Relaxed structures from a DFT study of these cases:
- MoCl5 adsorbed on a full inhibitor layer of butanethiol (bound by BuSH + OH* → C4H9S* + H2O; 5.7 per nm²) on wurtzite CoO(0001) with 5.7 bridging OH per nm² (a model of cobalt's native oxide)
- the reaction [C4H9S]* + MoCl5 → Cl* + [C4H9S]MoCl4 at a full inhibitor layer of butanethiol (bound by BuSH + OH* → C4H9S* + H2O; 5.7 per nm²) on wurtzite CoO(0001) with 5.7 bridging OH per nm² (a model of cobalt's native oxide)
- the reaction MoCl5 → MoCl4* + Cl* at a full inhibitor layer of butanethiol (bound by BuSH + OH* → C4H9S* + H2O; 5.7 per nm²) on wurtzite CoO(0001) with 5.7 bridging OH per nm² (a model of cobalt's native oxide)
- MoCl5 adsorbed on a full inhibitor layer of butanethiol (bound by BuSH + OH* → C4H9S* + H2O; 5.7 per nm²), less one molecule per cell, on wurtzite CoO(0001) with 5.7 bridging OH per nm² (a model of cobalt's native oxide)
- the reaction [C4H9S]* + MoCl5 → Cl* + [C4H9S]MoCl4 at a full inhibitor layer of butanethiol (bound by BuSH + OH* → C4H9S* + H2O; 5.7 per nm²), less one molecule per cell, on wurtzite CoO(0001) with 5.7 bridging OH per nm² (a model of cobalt's native oxide)

They can include metastable forms and reference structures, such as a clean host or a free molecule. Learned potentials proposed many of the starting structures, and made any amorphous part.

A slab (C28Cl5Co48H72MoO49S7, net moment 2.1 μB), relaxed in r2SCAN+rVV10 with the first 40 atoms held:
210
Lattice="12.7368 0 0 -6.3684 11.0304 0 0 0 30" pbc="T T F"
H 1.754 0.906 6
H 8.122 0.905 6.001
H 0.161 3.662 6
H 6.529 3.664 6.001
H -1.429 6.42 6.001
H 4.937 6.42 6
H -3.023 9.176 6.001
H 3.343 9.177 6.001
O 1.616 0.841 6.953
O 7.983 0.842 6.953
O 4.662 0.851 7.036
O 11.029 0.853 7.035
O 0.023 3.599 6.952
O 3.07 3.609 7.035
O 6.391 3.6 6.953
O 9.437 3.61 7.036
O -1.568 6.356 6.953
O 1.477 6.366 7.035
O 4.799 6.357 6.953
O 7.845 6.368 7.035
O -3.161 9.113 6.953
O -0.115 9.124 7.035
O 3.206 9.114 6.953
O 6.253 9.125 7.036
Co -0.131 1.685 7.573
Co 6.237 1.686 7.574
Co -1.722 4.443 7.574
Co 4.645 4.444 7.575
Co -3.314 7.199 7.574
Co 3.053 7.201 7.575
Co -4.906 9.958 7.574
Co 1.461 9.959 7.574
Co 3.227 1.888 7.74
Co 9.595 1.89 7.74
Co 1.635 4.645 7.739
Co 8.002 4.647 7.74
Co 0.044 7.403 7.741
Co 6.411 7.405 7.74
Co -1.549 10.16 7.74
Co 4.818 10.162 7.739
O -0.105 1.842 9.529
O 6.282 1.862 9.527
O -1.646 4.559 9.542
O 4.749 4.587 9.541
O -3.229 7.337 9.534
O 3.149 7.326 9.541
O -4.762 10.144 9.508
O 1.598 10.112 9.531
O 3.159 1.805 9.685
O 9.514 1.81 9.689
O 1.62 4.581 9.664
O 8.002 4.604 9.676
O -0.133 7.342 9.662
O 6.274 7.335 9.665
O -1.631 10.089 9.684
O 4.713 10.097 9.681
Co 1.489 0.94 10.192
Co 7.858 0.924 10.197
Co -0.037 3.68 10.187
Co 6.353 3.7 10.197
Co 1.519 6.455 10.201
Co 6.377 9.216 10.186
Co 4.762 0.899 10.345
Co 3.202 3.649 10.334
Co -1.711 6.369 10.291
Co 4.695 6.39 10.313
Co 7.911 6.468 10.287
Co 3.129 9.138 10.284
Co -3.247 9.151 10.26
Co 0.009 9.206 10.265
Co 11.107 0.902 10.371
Co 9.549 3.64 10.384
O 1.377 1.031 12.12
O 7.724 0.965 12.131
O 0.185 3.753 12.093
O 6.577 3.783 12.096
O 1.371 6.542 12.123
O 6.478 9.314 12.088
O -1.691 6.213 12.219
O 7.797 6.586 12.212
O 3.191 9.029 12.245
O -3.255 9.093 12.198
O 0.091 9.262 12.202
O 4.723 0.827 12.31
O 11.047 0.835 12.337
O 3.244 3.596 12.288
O 9.55 3.551 12.341
O 4.732 6.324 12.271
Co 1.709 4.728 12.81
Co -0.228 7.399 12.766
Co -4.718 10.239 12.811
Co 1.692 10.166 12.798
Co 3.044 1.736 12.91
Co -0.159 1.951 12.873
Co 6.219 1.971 12.853
Co -1.499 4.394 12.933
Co 4.901 4.468 12.941
Co 8.088 4.776 12.891
Co 3.052 7.188 12.911
Co 6.207 7.499 12.86
Co -1.63 9.974 12.891
Co 4.794 9.976 12.926
Co 9.357 1.686 12.971
Co -3.245 7.276 13.07
O -1.514 8.274 14.041
S 9.019 0.081 14.714
S 2.772 0.173 14.654
S -0.633 3.231 14.71
S 5.8 3.295 14.683
S 2.761 5.672 14.675
S 5.684 8.82 14.679
S 9.156 5.639 14.786
H -1.581 8.199 14.999
H 6.716 0.719 15.108
H 0.514 6.043 15.529
H 0.643 9.237 15.507
H 9.922 2.763 15.598
H 0.611 0.323 15.726
C 7.499 0.281 15.735
H 6.99 5.884 15.831
H 7.876 7.418 15.816
H 3.587 8.417 15.776
H 1.559 1.802 15.944
H 3.729 3.024 15.869
C 1.519 6.178 15.941
C 1.6 0.712 15.979
H 11.1 1.521 16.04
C 10.938 2.599 15.968
C 7.965 6.347 16.008
C 4.774 2.831 16.123
H 1.676 7.238 16.148
C 4.63 8.321 16.087
H -1.426 10.405 16.167
H 4.9 1.758 16.286
H 4.836 7.266 16.285
C 0.672 9.983 16.314
H 7.732 1.003 16.523
H -1.109 7.94 16.872
C -0.716 10.089 16.939
H 1.534 4.295 16.966
H 5.038 4.704 17.12
H 1.399 9.629 17.053
H 4.652 10.224 17.074
H -1.8 4.345 17.207
C 1.715 5.352 17.198
C 2.048 0.225 17.343
C -1.612 3.272 17.312
C 5.202 3.64 17.335
C 4.928 9.186 17.298
C 8.449 6.087 17.424
H -4.344 10.159 17.368
H 3.089 0.519 17.521
H 6.281 3.52 17.495
H 2.762 5.431 17.514
H -3.249 6.426 17.523
H 6.008 9.181 17.483
H -0.575 3.159 17.644
H 8.455 5.009 17.618
C -1.183 8.784 17.57
H -0.716 10.876 17.701
H -2.221 8.855 17.904
H 9.144 2.825 18.022
H -0.236 5.732 18.027
H 0.125 0.498 18.28
C 10.181 2.674 18.349
C 0.812 5.813 18.335
H 6.542 6.482 18.345
H 7.605 7.876 18.259
H 10.326 1.587 18.383
H 1.19 1.889 18.388
H 3.376 3.249 18.414
H -0.574 8.523 18.438
H 3.115 8.834 18.423
C 1.167 0.795 18.451
C 7.585 6.798 18.461
H 0.997 6.874 18.525
C 4.456 3.253 18.607
C 4.196 8.714 18.55
H 4.369 7.639 18.688
H 4.727 2.231 18.896
Cl 7.841 0.402 19.475
H 0.896 3.958 19.465
H 4.496 5.234 19.488
C 1.045 5.031 19.618
C 10.381 3.264 19.737
C 4.775 4.208 19.749
H -2.45 4.353 19.716
H 4.489 10.542 19.681
C 1.62 0.356 19.835
C 4.652 9.466 19.792
C 8.05 6.539 19.886
H -4.72 10.296 19.912
H 5.843 4.194 19.976
H 2.065 5.177 19.981
H -3.66 6.886 20.031
H 5.718 9.308 19.972
H 2.625 0.724 20.053
H -1.361 3.028 20.12
H 8.025 5.472 20.121
H 9.646 2.875 20.444
H 0.366 5.356 20.407
H 0.95 0.727 20.613
H 7.418 7.053 20.612
H 4.246 3.934 20.662
Cl 1.232 8.438 20.718
H 4.102 9.139 20.675
Cl -1.673 9.806 21.089
Mo 0.433 10.579 21.305
Cl 5.971 1.679 21.784
Cl 1.535 10.493 23.244

A slab (C28Cl5Co48H72MoO49S7, net moment 1 μB), relaxed in r2SCAN+rVV10 with the first 40 atoms held:
210
Lattice="12.7368 0 0 -6.3684 11.0304 0 0 0 30" pbc="T T F"
H 1.754 0.906 6
H 8.122 0.905 6.001
H 0.161 3.662 6
H 6.529 3.664 6.001
H -1.429 6.42 6.001
H 4.937 6.42 6
H -3.023 9.176 6.001
H 3.343 9.177 6.001
O 1.616 0.841 6.953
O 7.983 0.842 6.953
O 4.662 0.851 7.036
O 11.029 0.853 7.035
O 0.023 3.599 6.952
O 3.07 3.609 7.035
O 6.391 3.6 6.953
O 9.437 3.61 7.036
O -1.568 6.356 6.953
O 1.477 6.366 7.035
O 4.799 6.357 6.953
O 7.845 6.368 7.035
O -3.161 9.113 6.953
O -0.115 9.124 7.035
O 3.206 9.114 6.953
O 6.253 9.125 7.036
Co -0.131 1.685 7.573
Co 6.237 1.686 7.574
Co -1.722 4.443 7.574
Co 4.645 4.444 7.575
Co -3.314 7.199 7.574
Co 3.053 7.201 7.575
Co -4.906 9.958 7.574
Co 1.461 9.959 7.574
Co 3.227 1.888 7.74
Co 9.595 1.89 7.74
Co 1.635 4.645 7.739
Co 8.002 4.647 7.74
Co 0.044 7.403 7.741
Co 6.411 7.405 7.74
Co -1.549 10.16 7.74
Co 4.818 10.162 7.739
O -0.103 1.841 9.529
O 6.287 1.87 9.518
O -1.637 4.566 9.538
O 4.747 4.597 9.541
O -3.23 7.318 9.537
O 3.147 7.338 9.539
O -4.756 10.135 9.509
O 1.568 10.099 9.545
O 3.154 1.817 9.681
O 9.513 1.794 9.684
O 1.605 4.59 9.663
O 8.005 4.605 9.676
O 6.283 7.337 9.669
O -0.156 7.369 9.667
O -1.633 10.094 9.681
O 4.707 10.087 9.682
Co 1.493 0.934 10.183
Co 7.849 0.917 10.195
Co -0.041 3.675 10.2
Co 6.352 3.702 10.186
Co 1.504 6.472 10.174
Co 6.375 9.218 10.198
Co 4.762 0.906 10.328
Co 3.193 3.665 10.323
Co -1.713 6.367 10.31
Co 4.694 6.403 10.304
Co 7.911 6.465 10.306
Co -3.232 9.138 10.25
Co 3.114 9.146 10.297
Co -0.018 9.219 10.337
Co 11.111 0.894 10.365
Co 9.561 3.631 10.351
O 1.409 1.002 12.116
O 7.718 0.993 12.128
O 0.184 3.731 12.105
O 6.575 3.784 12.086
O 1.33 6.57 12.088
O 6.494 9.32 12.106
O -1.704 6.153 12.229
O 7.773 6.568 12.237
O -3.217 9.007 12.179
O 4.726 0.847 12.268
O 11.067 0.826 12.328
O 9.572 3.532 12.302
O 3.221 3.631 12.28
O 4.72 6.351 12.266
O 3.167 9.051 12.264
O 0.024 9.303 12.286
Co -0.282 7.405 12.726
Co 8.106 4.741 12.842
Co 1.682 4.762 12.798
Co -4.64 10.19 12.751
Co 1.66 10.194 12.813
Co 9.372 1.694 12.946
Co 3.056 1.765 12.866
Co -0.127 1.908 12.881
Co 6.201 1.984 12.858
Co 4.889 4.494 12.892
Co 3.025 7.196 12.883
Co 6.199 7.508 12.878
Co 4.796 9.976 12.936
Co -1.5 4.34 12.973
Co -1.712 10.018 13.046
Co -3.268 7.216 13.122
O -1.577 8.182 14.054
S 2.998 0.116 14.543
S 9.04 0.163 14.698
S -0.54 3.167 14.718
S 5.7 3.331 14.666
S 2.553 5.796 14.694
S 5.667 8.825 14.708
S 9.181 5.515 14.761
H -1.563 8.065 15.009
H 0.176 6.121 15.089
H 6.669 0.17 15.278
H 1.091 7.627 15.347
H 7.067 6.482 15.443
C 1.084 6.546 15.53
H 3.531 2.848 15.585
H 3.529 8.43 15.733
C 7.586 0.459 15.803
H 7.533 1.53 16.004
C 4.537 2.902 16.01
C 7.839 5.901 15.956
H -5.23 10.606 15.979
C 2.01 0.221 16.104
H 11.349 1.388 16.051
H 10.271 2.79 16.113
C 4.56 8.342 16.083
H 1.674 1.26 16.155
C -1.421 2.473 16.168
H 7.409 4.938 16.232
H 4.754 7.288 16.297
H 4.82 1.906 16.356
H 4.389 4.913 16.747
H 1.632 9.652 16.833
H -4.028 7.632 16.884
C 1.125 6.249 17.014
C 4.584 3.911 17.145
H 4.471 10.241 17.067
C 1.394 10.694 17.081
H 1.192 5.167 17.158
C 8.355 6.634 17.176
H 3.777 0.39 17.315
H 0.324 2.945 17.338
H -1 6.335 17.345
C 4.799 9.222 17.3
H -3.289 9.812 17.299
C -3.541 10.879 17.325
H 2.04 6.676 17.439
C -0.764 2.906 17.474
H 5.873 9.279 17.509
H -0.659 10.204 17.468
H 8.627 0.058 17.627
H 5.582 3.92 17.59
H 9.207 6.098 17.607
H -0.174 7.87 17.582
H 2.563 3.505 17.744
H -1.086 3.919 17.738
H 6.343 7.122 17.738
C -0.09 6.79 17.757
C 0.16 10.731 17.974
H 6.201 0.737 18.11
Cl 8.049 3.077 18.241
C 3.552 3.571 18.215
C 7.252 6.758 18.223
H 11.983 0.937 18.304
H 3.009 8.581 18.314
C 4.073 8.705 18.539
C 2.082 0.192 18.608
H 1.812 1.251 18.572
C -1.076 1.938 18.611
H 3.774 2.579 18.623
H 7.008 5.76 18.601
H -5.233 10.674 18.648
H 10.578 1.881 18.755
H 4.452 7.706 18.784
H 3.315 5.588 18.97
H -4.882 8.676 19
C 0.003 6.507 19.25
H 0.834 9.1 19.232
C 3.527 4.585 19.348
C 0.434 10.11 19.335
H 0.001 5.432 19.44
C 7.629 7.675 19.372
H 3.795 10.608 19.547
H 0.929 6.912 19.667
C 4.234 9.627 19.74
H 0.67 2.484 19.787
H -0.834 6.941 19.797
H 3.826 0.512 19.853
C -0.401 2.317 19.923
H 4.488 4.613 19.864
H 8.508 7.301 19.899
H -3.173 9.896 19.919
H -0.47 10.056 19.943
H 1.162 10.707 19.888
C -3.459 10.948 19.855
H 5.289 9.779 19.98
H 2.764 4.338 20.088
H 6.819 7.761 20.098
H -0.834 3.229 20.334
Cl 9.828 4.836 20.267
Mo 7.962 3.411 20.504
Cl 5.974 2.155 20.586
H 3.746 9.214 20.625
H -0.524 1.528 20.668
H 2.354 0.168 20.76
Cl 6.886 5.077 21.576
Cl 9.104 1.911 21.702

A slab (C28Cl5Co48H72MoO49S7, net moment 1 μB), relaxed in r2SCAN+rVV10 with the first 40 atoms held:
210
Lattice="12.7368 0 0 -6.3684 11.0304 0 0 0 30" pbc="T T F"
H 1.754 0.906 6
H 8.122 0.905 6.001
H 0.161 3.662 6
H 6.529 3.664 6.001
H -1.429 6.42 6.001
H 4.937 6.42 6
H -3.023 9.176 6.001
H 3.343 9.177 6.001
O 1.616 0.841 6.953
O 7.983 0.842 6.953
O 4.662 0.851 7.036
O 11.029 0.853 7.035
O 0.023 3.599 6.952
O 3.07 3.609 7.035
O 6.391 3.6 6.953
O 9.437 3.61 7.036
O -1.568 6.356 6.953
O 1.477 6.366 7.035
O 4.799 6.357 6.953
O 7.845 6.368 7.035
O -3.161 9.113 6.953
O -0.115 9.124 7.035
O 3.206 9.114 6.953
O 6.253 9.125 7.036
Co -0.131 1.685 7.573
Co 6.237 1.686 7.574
Co -1.722 4.443 7.574
Co 4.645 4.444 7.575
Co -3.314 7.199 7.574
Co 3.053 7.201 7.575
Co -4.906 9.958 7.574
Co 1.461 9.959 7.574
Co 3.227 1.888 7.74
Co 9.595 1.89 7.74
Co 1.635 4.645 7.739
Co 8.002 4.647 7.74
Co 0.044 7.403 7.741
Co 6.411 7.405 7.74
Co -1.549 10.16 7.74
Co 4.818 10.162 7.739
O -0.099 1.833 9.53
O 6.294 1.862 9.518
O -1.632 4.562 9.538
O 4.751 4.591 9.541
O -3.225 7.314 9.536
O 3.149 7.332 9.54
O -4.753 10.127 9.508
O 1.574 10.093 9.545
O 3.158 1.813 9.681
O 9.52 1.788 9.685
O 1.608 4.585 9.662
O 8.008 4.598 9.675
O 6.286 7.332 9.668
O -0.151 7.363 9.667
O -1.627 10.089 9.682
O 4.712 10.081 9.683
Co 1.498 0.926 10.181
Co 7.857 0.911 10.197
Co -0.038 3.668 10.198
Co 6.356 3.694 10.185
Co 1.507 6.466 10.177
Co -3.227 9.133 10.25
Co 6.379 9.211 10.199
Co 4.766 0.901 10.326
Co 3.196 3.66 10.322
Co -1.708 6.361 10.312
Co 4.697 6.397 10.304
Co 7.915 6.459 10.302
Co 3.119 9.14 10.298
Co -0.012 9.213 10.336
Co 11.115 0.887 10.37
Co 9.565 3.626 10.351
O 1.417 0.995 12.112
O 7.728 0.985 12.129
O 0.183 3.723 12.102
O 6.578 3.776 12.085
O 1.334 6.566 12.089
O 6.497 9.308 12.106
O -1.7 6.152 12.231
O 7.782 6.559 12.23
O -3.21 9.008 12.177
O 4.731 0.843 12.266
O 11.069 0.814 12.333
O 9.581 3.523 12.3
O 3.221 3.629 12.28
O 4.724 6.342 12.265
O 3.174 9.045 12.266
O 0.036 9.297 12.283
Co -0.276 7.401 12.734
Co 8.114 4.729 12.836
Co 1.678 4.756 12.8
Co -4.641 10.184 12.754
Co 1.67 10.188 12.817
Co 3.06 1.765 12.864
Co -0.123 1.896 12.877
Co 6.21 1.973 12.859
Co 4.893 4.485 12.894
Co 3.03 7.19 12.883
Co 6.209 7.494 12.876
Co 4.805 9.964 12.946
Co 9.376 1.689 12.956
Co -1.495 4.337 12.984
Co -1.7 10.018 13.042
Co -3.263 7.222 13.114
O -1.566 8.184 14.053
S 3 0.111 14.537
S 9.05 0.155 14.707
S -0.515 3.156 14.714
S 5.719 3.322 14.665
S 9.205 5.521 14.746
S 2.573 5.785 14.69
S 5.69 8.805 14.709
H -1.558 8.066 15.008
H 0.206 6.088 15.154
H 6.69 0.113 15.331
H 1.113 7.605 15.375
H 7.045 6.365 15.451
H 3.576 2.809 15.632
C 1.122 6.526 15.565
C 7.609 0.431 15.836
H 3.565 8.423 15.768
H 7.535 1.502 16.024
C 4.588 2.895 16.036
C 7.871 5.864 15.963
H -5.196 10.607 16.016
C 2.056 0.21 16.124
H 11.37 1.389 16.066
C 4.6 8.325 16.101
H 1.734 1.251 16.199
C -1.37 2.475 16.185
H 10.329 2.817 16.164
H 7.522 4.884 16.289
H 4.789 7.269 16.309
H 4.902 1.912 16.395
H 4.366 4.906 16.747
H -4.129 7.699 16.8
H 1.712 9.643 16.874
C 1.22 6.235 17.048
C 8.366 6.682 17.138
H 4.558 10.225 17.084
C 1.463 10.683 17.118
C 4.64 3.925 17.151
H 1.306 5.153 17.193
H 3.872 0.325 17.262
H 0.423 2.903 17.298
C 4.87 9.201 17.314
H -3.239 9.767 17.272
C -3.459 10.841 17.312
H -0.895 6.305 17.448
H 2.144 6.674 17.439
C -0.661 2.892 17.469
H 5.66 4.001 17.536
H -3.453 6.243 17.542
H 5.948 9.237 17.509
H 8.706 0.067 17.633
H -0.568 10.16 17.584
H -0.948 3.914 17.737
H -0.073 7.843 17.667
C 0.025 6.762 17.833
H 6.35 7.027 17.794
H 2.681 3.427 17.884
C 0.258 10.708 18.052
H 6.285 0.71 18.191
C 7.306 6.731 18.234
H 12.083 0.93 18.314
Cl 8.074 3.007 18.271
C 3.696 3.549 18.287
H 3.081 8.599 18.353
C 2.232 0.169 18.628
H 2.006 1.238 18.618
C -0.962 1.937 18.618
H 7.155 5.719 18.621
C 4.15 8.702 18.564
H 3.994 2.576 18.692
H -5.104 10.691 18.704
H 10.693 1.892 18.781
H 4.511 7.697 18.81
H 3.378 5.558 19.035
H -4.912 8.683 18.992
C 0.166 6.472 19.32
H 0.986 9.092 19.302
C 3.691 4.579 19.406
C 7.674 7.67 19.367
C 0.594 10.105 19.408
H 0.184 5.395 19.504
H 3.926 10.616 19.563
H 1.097 6.888 19.713
H 4.039 0.402 19.797
H 0.803 2.504 19.754
H 4.686 4.682 19.842
C 4.346 9.627 19.758
C -3.266 10.872 19.832
C -0.263 2.323 19.915
H -0.661 6.889 19.894
H -4.141 7.346 19.855
H -3.019 9.808 19.865
H 1.348 10.707 19.919
H 5.407 9.757 19.983
H 6.893 7.705 20.128
H -0.281 10.062 20.057
H 3.01 4.293 20.21
Cl 9.931 4.833 20.151
H -0.698 3.23 20.335
Mo 8.095 3.394 20.528
H -0.358 1.533 20.662
Cl 6.123 2.13 20.733
H 3.859 9.231 20.651
H 2.599 0.097 20.766
Cl 7.065 5.076 21.621
Cl 9.31 1.932 21.698

A slab (C28Co48H72O49S7), relaxed in r2SCAN+rVV10 with the first 40 atoms held:
204
Lattice="12.7368 0 0 -6.3684 11.0304 0 0 0 27.5" pbc="T T F"
H 1.754 0.906 6
H 8.122 0.905 6.001
H 0.161 3.662 6
H 6.529 3.664 6.001
H -1.429 6.42 6.001
H 4.937 6.42 6
H -3.023 9.176 6.001
H 3.343 9.177 6.001
O 1.616 0.841 6.953
O 7.983 0.842 6.953
O 4.662 0.851 7.036
O 11.029 0.853 7.035
O 0.023 3.599 6.952
O 3.07 3.609 7.035
O 6.391 3.6 6.953
O 9.437 3.61 7.036
O -1.568 6.356 6.953
O 1.477 6.366 7.035
O 4.799 6.357 6.953
O 7.845 6.368 7.035
O -3.161 9.113 6.953
O -0.115 9.124 7.035
O 3.206 9.114 6.953
O 6.253 9.125 7.036
Co -0.131 1.685 7.573
Co 6.237 1.686 7.574
Co -1.722 4.443 7.574
Co 4.645 4.444 7.574
Co -3.314 7.199 7.574
Co 3.053 7.201 7.574
Co -4.906 9.958 7.574
Co 1.461 9.959 7.574
Co 3.227 1.888 7.74
Co 9.595 1.89 7.74
Co 1.635 4.645 7.739
Co 8.002 4.647 7.74
Co 0.044 7.403 7.741
Co 6.411 7.405 7.739
Co -1.549 10.16 7.74
Co 4.818 10.162 7.739
O -0.099 1.842 9.532
O 6.283 1.86 9.529
O -1.637 4.561 9.541
O 4.745 4.587 9.547
O -3.233 7.342 9.535
O 3.153 7.342 9.541
O 1.607 10.118 9.532
O -4.767 10.153 9.51
O 3.156 1.807 9.69
O 9.514 1.799 9.691
O 1.629 4.577 9.668
O 8.01 4.607 9.676
O -0.136 7.337 9.663
O 6.278 7.334 9.669
O -1.634 10.095 9.684
O 4.712 10.092 9.686
Co 1.489 0.943 10.208
Co 7.855 0.925 10.203
Co -0.031 3.682 10.183
Co 6.359 3.702 10.182
Co 1.523 6.457 10.184
Co -3.251 9.156 10.247
Co 0.012 9.206 10.232
Co 6.38 9.216 10.186
Co 4.759 0.906 10.343
Co 3.203 3.646 10.348
Co -1.717 6.368 10.294
Co 4.692 6.395 10.298
Co 7.915 6.468 10.292
Co 3.127 9.145 10.305
Co 11.112 0.9 10.362
Co 9.558 3.638 10.368
O 1.383 1.023 12.147
O 7.718 0.968 12.142
O 0.195 3.753 12.097
O 6.588 3.785 12.097
O 1.368 6.543 12.11
O 6.482 9.31 12.101
O -1.723 6.216 12.237
O 7.801 6.586 12.223
O -3.252 9.102 12.188
O 0.084 9.269 12.17
O 4.725 0.842 12.317
O 11.07 0.833 12.336
O 9.575 3.534 12.33
O 3.239 3.587 12.313
O 4.735 6.338 12.267
O 3.18 9.044 12.278
Co -0.244 7.412 12.714
Co 1.718 4.738 12.806
Co -4.708 10.229 12.823
Co 1.653 10.172 12.819
Co 3.051 1.718 12.93
Co 9.379 1.67 12.938
Co -0.143 1.962 12.882
Co 6.222 1.993 12.86
Co -1.485 4.397 12.927
Co 4.909 4.483 12.885
Co 8.118 4.762 12.864
Co 3.055 7.18 12.895
Co 6.215 7.505 12.863
Co -1.625 9.983 12.854
Co 4.807 9.98 12.917
Co -3.259 7.3 13.081
O -1.503 8.312 14.036
S 2.772 0.13 14.698
S 8.97 0.088 14.726
S -0.611 3.253 14.736
S 5.715 3.34 14.691
S 2.575 5.768 14.733
S 5.682 8.831 14.71
S 9.164 5.633 14.79
H 0.203 6.236 14.939
H -1.578 8.224 14.991
H 6.628 0.487 15.252
H 1.185 7.661 15.337
H 9.9 2.809 15.506
C 1.095 6.578 15.476
H 0.552 0.367 15.628
H 3.498 3.016 15.552
H 7.168 6.748 15.602
H 3.54 8.344 15.697
C 7.567 0.605 15.802
C 10.892 2.637 15.933
C 1.543 0.691 15.955
H 11.034 1.558 16.028
H 7.685 1.67 16.014
H 1.557 1.782 15.962
C 4.498 2.897 15.978
C 7.875 6.035 16.034
C 4.567 8.325 16.068
H 4.636 1.842 16.224
H 7.339 5.104 16.232
H 4.813 7.289 16.32
H 1.169 9.756 16.845
H 4.576 4.834 16.888
C 0.943 6.242 16.946
H -1.18 6.56 16.969
H 4.392 10.249 16.988
H -1.833 4.405 17.143
H 0.871 5.154 17.057
H -3.737 7.538 17.086
C 1.176 10.826 17.085
C 4.655 3.785 17.199
C 1.862 0.14 17.333
C -1.736 3.323 17.28
C 8.498 6.587 17.304
C 4.722 9.241 17.268
H -4.618 10.079 17.329
H -0.245 7.987 17.378
H -0.945 10.871 17.435
H 1.837 6.561 17.494
C -0.302 6.901 17.531
H 5.782 9.324 17.536
H 2.912 0.345 17.575
H 5.657 3.655 17.628
H 2.102 11.01 17.642
H -0.744 3.142 17.71
H 9.277 5.899 17.656
H 8.936 3.049 17.811
H 2.606 3.562 17.776
C 6.341 0.138 17.958
H 6.284 1.226 18.082
H 6.701 7.488 18.063
H -0.084 0.561 18.161
C 9.923 2.817 18.234
C 3.592 3.486 18.249
H 2.87 8.668 18.203
H 9.981 1.723 18.285
C 0.966 0.764 18.4
H 1.083 1.852 18.364
C 7.468 6.789 18.41
C 3.929 8.745 18.472
H 3.694 2.447 18.586
H 6.952 5.841 18.603
H 4.256 7.728 18.721
C -0.479 6.598 19.011
H 3.507 5.463 19.122
H -0.551 5.521 19.179
H 0.105 9.414 19.229
C 0.037 10.5 19.325
C 3.662 4.43 19.44
H -1.382 7.063 19.414
H -4.083 8.23 19.512
H 3.766 10.667 19.467
C 10.039 3.402 19.633
H 9.949 4.491 19.61
H 0.374 6.964 19.59
C 8.098 7.307 19.696
C 4.09 9.646 19.689
C 1.286 0.264 19.801
H 4.639 4.377 19.928
H -5.216 10.213 19.873
H -0.845 10.726 19.927
H 0.917 10.836 19.879
H 5.135 9.696 20.001
H 2.324 0.485 20.065
H -1.728 3.162 20.076
H 8.8 6.578 20.109
H 2.902 4.193 20.188
H 9.264 3.017 20.298
H 7.346 7.514 20.461
H 3.503 9.288 20.537
H 0.644 0.731 20.551
